Relaxed surfaces of Nd5Ir2Pb (I4/mcm)

Miller indices refer to the conventional cell with roughly a = 8.0 Å, c = 14.1 Å. A slab's termination, or an adsorbate's site, needn't be the most stable one. Unless it was free, the lattice is the bulk crystal's, which may come from another functional.

A (001) slab (8 Ir, 20 Nd and 4 Pb atoms, net moment 2.8 μB), relaxed in r2SCAN with the first 16 atoms held:
32
Lattice="8.0088 0 0 0 8.0088 0 0 0 27.9404" pbc="T T F"
Nd 0 0 11.281
Ir 5.123 1.119 11.281
Ir 1.119 2.886 11.281
Nd 4.004 4.004 11.281
Ir 6.89 5.123 11.281
Ir 2.886 6.89 11.281
Nd 2.726 1.279 13.139
Nd 6.73 2.726 13.139
Nd 1.279 5.283 13.139
Nd 5.283 6.73 13.139
Pb 0 0 14.802
Pb 4.004 4.004 14.802
Nd 5.283 1.279 16.465
Nd 1.279 2.726 16.465
Nd 6.73 5.283 16.465
Nd 2.726 6.73 16.465
Pb 0 0 7.937
Pb 4.004 4.004 7.937
Nd 2.641 1.363 9.369
Nd 6.646 2.641 9.369
Nd 1.363 5.367 9.369
Nd 5.367 6.646 9.369
Nd 0 0 18.199
Nd 4.004 4.004 18.199
Ir 2.878 1.126 18.437
Ir 6.883 2.878 18.437
Ir 1.126 5.13 18.437
Ir 5.13 6.883 18.437
Nd 5.282 1.278 20.127
Nd 1.278 2.727 20.127
Nd 6.731 5.282 20.127
Nd 2.727 6.731 20.127

A (001) slab (16 Ir, 40 Nd and 8 Pb atoms, net moment 5.8 μB), relaxed in r2SCAN:
64
Lattice="8.0088 0 0 0 16.0176 0 0 0 29.6034" pbc="T T F"
Pb 3.961 4.011 7.876
Pb 7.966 16.011 7.876
Nd 2.585 1.364 9.349
Nd 6.59 2.641 9.349
Nd 1.362 5.263 9.427
Nd 5.367 14.759 9.427
Nd 5.258 6.59 9.464
Nd 2.733 9.275 9.496
Nd 6.738 10.747 9.496
Nd 1.254 13.432 9.464
Ir 6.946 5.113 11.233
Ir 2.858 6.925 11.221
Ir 5.118 9.135 11.174
Ir 1.114 10.887 11.174
Ir 6.862 13.097 11.221
Ir 2.942 14.909 11.233
Nd 8.001 0.099 11.324
Ir 5.095 1.086 11.275
Ir 1.091 2.918 11.275
Nd 3.996 3.906 11.324
Nd 7.983 7.99 11.392
Nd 3.978 12.032 11.392
Nd 1.318 5.28 13.141
Nd 5.25 6.682 13.11
Nd 2.715 9.284 13.136
Nd 6.719 10.738 13.136
Nd 1.245 13.34 13.11
Nd 5.322 14.742 13.141
Nd 2.723 1.246 13.151
Nd 6.728 2.759 13.151
Pb 0 0.01 14.802
Pb 4.004 3.994 14.802
Pb 0 8 14.802
Pb 4.004 12.022 14.802
Nd 5.286 1.246 16.453
Nd 1.281 2.759 16.453
Nd 6.691 5.28 16.462
Nd 2.759 6.682 16.494
Nd 5.294 9.284 16.467
Nd 1.29 10.738 16.467
Nd 6.764 13.34 16.494
Nd 2.687 14.742 16.462
Nd 0.026 7.99 18.212
Nd 4.03 12.032 18.212
Nd 0.008 0.099 18.279
Ir 2.914 1.086 18.328
Ir 6.918 2.918 18.328
Nd 4.012 3.906 18.279
Ir 1.063 5.113 18.37
Ir 5.151 6.925 18.383
Ir 2.891 9.135 18.43
Ir 6.895 10.887 18.43
Ir 1.146 13.097 18.383
Ir 5.067 14.909 18.37
Nd 2.75 6.59 20.14
Nd 5.275 9.275 20.108
Nd 1.271 10.747 20.108
Nd 6.755 13.432 20.14
Nd 6.647 5.263 20.176
Nd 2.642 14.759 20.176
Nd 5.424 1.364 20.255
Nd 1.419 2.641 20.255
Pb 4.048 4.011 21.727
Pb 0.043 16.011 21.727

A (105) slab (16 Ir, 40 Nd and 8 Pb atoms, net moment 5.8 μB), relaxed in r2SCAN with the first 26 atoms held:
64
Lattice="8.0088 0 0 -4.0044 21.2242 0 0 0 28.1412" pbc="T T F"
Ir 2.886 3.617 12.117
Nd -1.279 18.931 12.226
Pb 0 13.396 12.41
Nd -1.279 7.86 12.594
Ir 6.89 1.95 12.703
Nd 4.004 0.895 13.074
Nd 2.726 6.495 13.074
Nd 1.279 16.519 13.074
Ir -2.886 21.064 13.445
Nd -2.726 15.154 13.554
Pb 4.004 9.618 13.738
Nd 5.283 4.083 13.922
Ir 1.119 19.397 14.031
Nd 1.279 2.718 14.402
Nd 2.726 12.741 14.403
Nd 4.004 18.342 14.403
Ir -1.119 17.286 14.774
Nd -1.279 11.376 14.883
Pb 0 5.841 15.067
Nd 6.73 0.305 15.251
Ir 2.886 15.619 15.36
Nd 1.279 8.964 15.731
Nd 0 14.564 15.731
Nd -1.279 20.164 15.731
Ir 5.123 13.509 16.102
Nd 5.283 7.599 16.212
Nd 4.969 10.602 7.823
Nd 1.249 9.022 8.382
Pb -0.01 3.559 8.522
Ir 5.266 13.17 9.035
Nd 6.678 6.547 9.129
Nd 0.015 12.25 9.072
Ir 2.81 11.163 9.521
Nd 2.594 5.284 9.614
Ir -1.168 9.58 9.82
Nd -1.502 15.329 10.037
Nd 2.852 14.11 10.296
Nd 5.398 2.884 10.446
Nd 4.015 8.517 10.54
Ir 1.073 7.417 10.739
Nd 1.254 1.627 10.907
Pb 3.985 17.148 11.051
Ir 5.075 5.741 11.328
Nd 5.356 11.622 11.352
Nd -0.019 4.726 11.849
Nd 1.256 10.283 11.782
Nd 2.757 20.224 11.803
Pb 3.992 2.099 16.356
Nd 1.39 17.722 16.559
Ir 1.048 11.885 16.737
Nd 4.03 10.737 16.933
Nd -2.742 16.469 16.999
Nd 2.809 5.071 17.233
Nd 6.447 3.926 17.511
Ir -1.142 9.635 17.612
Pb 4.023 19.522 17.589
Nd 2.744 13.836 17.93
Ir 2.801 8.011 17.967
Nd -0.008 6.994 18.435
Nd -1.435 12.563 18.375
Ir 5.198 6.069 18.508
Nd 1.339 10.246 19.125
Nd 4.936 8.789 19.71
Pb 3.947 11.849 20.289

A (103) slab (12 Ir, 30 Nd and 6 Pb atoms, net moment 4.1 μB), relaxed in r2SCAN with the first 19 atoms held:
48
Lattice="8.0088 0 0 -4.0044 13.9249 0 0 0 27.6136" pbc="T T F"
Nd 5.283 5.603 11.754
Pb 4.004 8.796 11.81
Nd -2.726 11.989 11.866
Ir 1.119 1.071 12.257
Nd 1.279 10.74 12.598
Nd 4.004 0.106 12.822
Nd 2.726 3.397 13.047
Ir 2.886 13.066 13.388
Nd 6.73 2.149 13.779
Pb 0 5.341 13.835
Nd -1.279 8.534 13.891
Ir -1.119 11.542 14.282
Nd 2.726 7.285 14.623
Nd 4.004 10.577 14.847
Nd -2.726 13.868 15.072
Ir 1.119 9.611 15.413
Nd 1.279 12.619 15.804
Pb 4.004 1.887 15.86
Nd 5.283 5.079 15.916
Nd 0.913 5.011 7.834
Pb -0.05 1.886 7.863
Ir 1.191 7.875 8.524
Nd 5.321 3.673 8.678
Nd 3.98 6.98 8.699
Nd 2.428 10.172 9.069
Ir -1.205 6.096 9.382
Nd -1.201 9.084 9.578
Nd 2.583 1.34 9.827
Pb -0.04 12.184 9.796
Ir 2.872 4.584 10.052
Nd 6.599 0.356 10.472
Nd 0.057 3.569 10.883
Nd 1.341 6.829 11.097
Ir 5.041 2.591 11.337
Ir 5.094 8.132 16.384
Nd 1.341 3.838 16.572
Nd 0.031 7.06 16.747
Nd -1.366 10.412 17.081
Ir 2.853 6.159 17.672
Nd 2.677 9.267 17.786
Pb 3.97 12.41 17.901
Nd 6.828 1.614 18.087
Ir -1.179 4.656 18.295
Nd 2.466 0.513 18.556
Nd 4.011 3.682 18.94
Nd 5.276 6.982 18.981
Ir 1.233 2.803 19.155
Nd 0.995 5.588 19.818

A (101) slab (16 Ir, 40 Nd and 8 Pb atoms, net moment 2.7 μB), relaxed in r2SCAN:
64
Lattice="9.0364 0 0 -1.9383 14.359 0 0 0 29.4437" pbc="T T F"
Nd 4.158 12.175 7.885
Nd 5.623 2.977 8.12
Nd 0.252 10.273 8.111
Ir 0.789 7.658 8.893
Ir 6.281 0.34 9.034
Nd 7.115 6.931 9.1
Nd 1.562 14.254 9.319
Pb 6.289 10.303 9.445
Pb 2.734 3.144 9.487
Nd 8.677 1.788 9.815
Nd 3.226 8.963 9.824
Ir 1.991 11.445 9.921
Ir 7.15 4.124 10.259
Nd 0.796 5.395 10.815
Nd 4.324 12.674 11.25
Nd 0.041 8.817 11.328
Nd 4.72 5.229 11.413
Nd -0.762 12.308 11.365
Nd 5.556 1.793 11.457
Ir 7.29 6.637 12.096
Ir 1.751 13.756 12.244
Nd 5.811 9.093 12.645
Nd 2.262 1.924 12.701
Pb 2.762 7.61 12.923
Pb 8.291 0.434 12.972
Nd 7.613 3.852 13.293
Nd 2.059 10.904 13.29
Ir -0.81 10.586 13.748
Ir 4.69 3.42 13.782
Nd 5.147 0.445 14.636
Nd -0.34 7.679 14.575
Nd 5.492 6.265 14.746
Nd -0.004 13.357 14.698
Nd 2.278 4.818 14.807
Nd 5.827 11.943 14.869
Ir 2.736 1.843 15.661
Ir 6.297 9.036 15.696
Nd -0.187 1.411 16.151
Nd 3.429 8.719 16.154
Pb 8.171 4.829 16.472
Pb 2.726 12.012 16.52
Nd 5.164 3.339 16.743
Nd -0.324 10.529 16.799
Ir 3.736 5.866 17.2
Ir 7.234 12.985 17.347
Nd 2.706 0.035 18.031
Nd 1.87 3.47 17.986
Nd 6.249 7.314 18.079
Nd 5.446 10.805 18.116
Nd 1.163 6.948 18.194
Nd 4.691 14.227 18.628
Ir 0.276 1.139 19.185
Ir 3.497 8.178 19.522
Nd 7.786 3.475 19.629
Nd 2.261 10.66 19.62
Pb 4.692 2.12 19.957
Pb -0.802 9.32 19.999
Nd 3.926 5.368 20.124
Nd -1.627 12.691 20.344
Ir 1.145 4.923 20.41
Ir 4.698 11.964 20.551
Nd 1.803 2.287 21.323
Nd 5.236 9.349 21.333
Nd 1.33 7.447 21.559
